Relaxed structures: P42/mnm SnO2(110) on I41/amd ScVO4(100)

2 cells of SnO2(110) on 1 of ScVO4(100), with [001] along [001]; the film is strained by +0.8% and −4.6% in the plane and +1.9% along its normal. The learned potential PET-MAD placed the film on the substrate, for up to three pairs of terminations. DFT then relaxed up to 6 Å on each side of the interface, with the rest of the substrate held and the rest of the film rigid, and the same atoms of each slab alone.

The interface (96 O, 12 Sc, 24 Sn and 12 V atoms), relaxed in r2SCAN+rVV10:
144
Lattice="6.1175 0 0 0 6.7749 0 0 0 53.76" pbc="T T F"
O 4.899 3.384 6.889
O 5.814 6.774 6.891
O 3.472 1.291 7.991
O 1.122 2.09 7.989
V 6.099 3.385 8.036
O 1.123 4.68 7.985
O 3.473 5.478 7.987
V 4.614 6.772 8.039
Sc 3.128 3.385 8.211
Sc 1.468 6.772 8.209
O 5.047 3.386 9.419
O 5.665 6.769 9.422
O 2.638 3.387 10.206
O 1.953 6.771 10.207
V 3.06 0 11.51
O 4.147 1.305 11.508
O 0.444 2.082 11.509
V 1.531 3.386 11.509
Sc 4.611 3.388 11.483
O 0.441 4.69 11.51
O 4.147 5.47 11.513
Sc 6.102 6.774 11.485
O 1.966 0 12.807
O 2.622 3.387 12.807
O 5.681 0 13.577
O 5.025 3.387 13.577
Sc 1.529 0 14.885
V 4.588 0 14.885
O 3.495 1.309 14.885
O 1.093 2.079 14.885
V 0 3.387 14.885
Sc 3.059 3.387 14.885
O 1.093 4.696 14.885
O 3.495 5.466 14.885
O 5.681 0 16.194
O 5.025 3.387 16.194
O 1.966 0 16.964
O 2.622 3.387 16.964
Sc 0 0 18.273
V 3.059 0 18.273
O 4.152 1.309 18.273
O 0.436 2.079 18.273
V 1.529 3.387 18.273
Sc 4.588 3.387 18.273
O 0.436 4.696 18.273
O 4.152 5.466 18.273
O 1.966 0 19.581
O 2.622 3.387 19.581
O 5.681 0 20.352
O 5.025 3.387 20.352
O 1.03 2.026 21.537
O 3.525 1.295 21.624
V 0.02 3.387 21.646
Sc 3.111 3.393 21.611
O 1.06 4.735 21.559
O 3.533 5.49 21.645
V 4.638 0.01 21.675
Sc 1.644 6.772 21.675
O 4.978 3.409 22.927
O 5.721 0.033 23.031
O 2.206 3.313 23.429
O 2.308 0.003 23.819
Sc 0.422 0.212 24.911
Sc 5.005 3.454 25.049
V 1.859 3.648 25.027
O 0.557 4.779 24.988
O 0.529 2.196 25.089
O 3.578 1.853 25.154
V 3.279 0.197 25.268
O 3.297 4.676 25.257
O 4.882 6.636 26.133
O 1.974 0.096 26.37
O 1.941 3.308 27.042
O 5.001 3.382 27.088
O 0.423 5.415 28.323
Sn 4.984 6.7 28.326
O 0.377 1.265 28.353
O 3.482 1.279 28.396
Sn 0.413 3.334 28.372
Sn 3.465 3.349 28.372
O 3.438 5.413 28.4
Sn 1.931 6.756 28.476
O 1.932 3.328 29.728
O 4.999 3.361 29.733
O 4.998 6.707 30.444
O 1.928 6.731 30.491
O 0.403 2.005 31.802
O 3.465 2.004 31.799
Sn 1.934 3.331 31.802
Sn 4.993 3.339 31.792
O 0.409 4.666 31.81
O 3.459 4.665 31.807
Sn 0.395 6.722 31.813
Sn 3.473 6.722 31.805
O 1.934 6.724 33.14
O 4.993 6.724 33.14
O 1.935 3.33 33.875
O 4.993 3.33 33.875
O 0.405 1.27 35.218
O 3.464 1.27 35.218
Sn 0.405 3.333 35.219
Sn 3.464 3.333 35.219
O 0.405 5.396 35.22
O 3.463 5.396 35.22
Sn 1.934 6.721 35.219
Sn 4.993 6.721 35.219
O 1.934 3.337 36.563
O 4.993 3.337 36.563
O 1.935 6.717 37.298
O 4.993 6.717 37.298
O 0.405 2.009 38.643
O 3.463 2.009 38.643
Sn 1.934 3.333 38.642
Sn 4.993 3.333 38.642
O 0.405 4.657 38.642
O 3.464 4.657 38.642
Sn 0.405 6.721 38.642
Sn 3.464 6.721 38.642
O 1.934 6.724 39.986
O 4.993 6.724 39.986
O 1.935 3.33 40.721
O 4.993 3.33 40.721
Sn 0.405 3.33 42.014
Sn 3.463 3.33 42.014
O 0.405 1.28 42.066
O 3.464 1.28 42.066
O 0.405 5.38 42.053
O 3.464 5.38 42.053
Sn 1.935 6.716 42.111
Sn 4.993 6.716 42.111
O 1.934 3.336 43.365
O 4.993 3.336 43.365
O 1.933 6.707 44.177
O 4.992 6.707 44.177
Sn 1.933 3.323 45.364
Sn 4.991 3.323 45.364
O 0.404 2.053 45.638
O 3.462 2.053 45.638
Sn 0.403 6.71 45.642
Sn 3.462 6.71 45.642
O 0.403 4.589 45.658
O 3.462 4.589 45.658
O 1.932 6.717 46.859
O 4.99 6.717 46.859

The strained slab of P42/mnm SnO2(110) alone (48 O and 24 Sn atoms), relaxed in r2SCAN+rVV10:
72
Lattice="6.1175 0 0 0 6.7749 0 0 0 33.6" pbc="T T F"
O 1.937 3.333 6.869
O 4.996 3.333 6.869
O 0.407 1.216 8.103
O 3.466 1.216 8.103
Sn 0.408 3.335 8.085
Sn 3.466 3.335 8.085
O 0.407 5.454 8.096
O 3.466 5.454 8.096
Sn 1.937 6.722 8.368
Sn 4.996 6.722 8.368
O 1.937 3.339 9.558
O 4.996 3.339 9.558
O 1.937 6.719 10.363
O 4.996 6.719 10.363
Sn 1.938 3.335 11.614
Sn 4.997 3.335 11.614
O 0.409 1.994 11.672
O 3.468 1.994 11.672
O 0.409 4.675 11.678
O 3.468 4.675 11.678
Sn 0.408 6.722 11.716
Sn 3.467 6.722 11.716
O 1.937 6.726 13.011
O 4.996 6.726 13.011
O 1.937 3.332 13.745
O 4.996 3.332 13.745
O 0.408 1.271 15.089
O 3.466 1.271 15.089
Sn 0.408 3.335 15.09
Sn 3.466 3.335 15.09
O 0.407 5.398 15.09
O 3.466 5.398 15.09
Sn 1.937 6.722 15.09
Sn 4.996 6.722 15.09
O 1.937 3.338 16.434
O 4.996 3.338 16.434
O 1.937 6.719 17.169
O 4.996 6.719 17.169
O 0.407 2.011 18.513
O 3.466 2.011 18.513
Sn 1.937 3.335 18.513
Sn 4.996 3.335 18.513
O 0.408 4.659 18.512
O 3.466 4.659 18.512
Sn 0.408 6.722 18.513
Sn 3.466 6.722 18.513
O 1.937 6.726 19.857
O 4.996 6.726 19.857
O 1.937 3.332 20.592
O 4.996 3.332 20.592
O 0.408 1.282 21.937
O 3.467 1.282 21.937
Sn 0.407 3.332 21.885
Sn 3.466 3.332 21.885
O 0.408 5.381 21.924
O 3.466 5.381 21.924
Sn 1.937 6.718 21.982
Sn 4.996 6.718 21.982
O 1.937 3.338 23.236
O 4.996 3.338 23.236
O 1.936 6.708 24.048
O 4.995 6.708 24.048
Sn 1.935 3.325 25.234
Sn 4.994 3.325 25.234
O 0.406 2.055 25.509
O 3.465 2.055 25.509
O 0.406 4.59 25.529
O 3.465 4.59 25.529
Sn 0.406 6.711 25.513
Sn 3.465 6.711 25.513
O 1.935 6.719 26.73
O 4.993 6.719 26.73
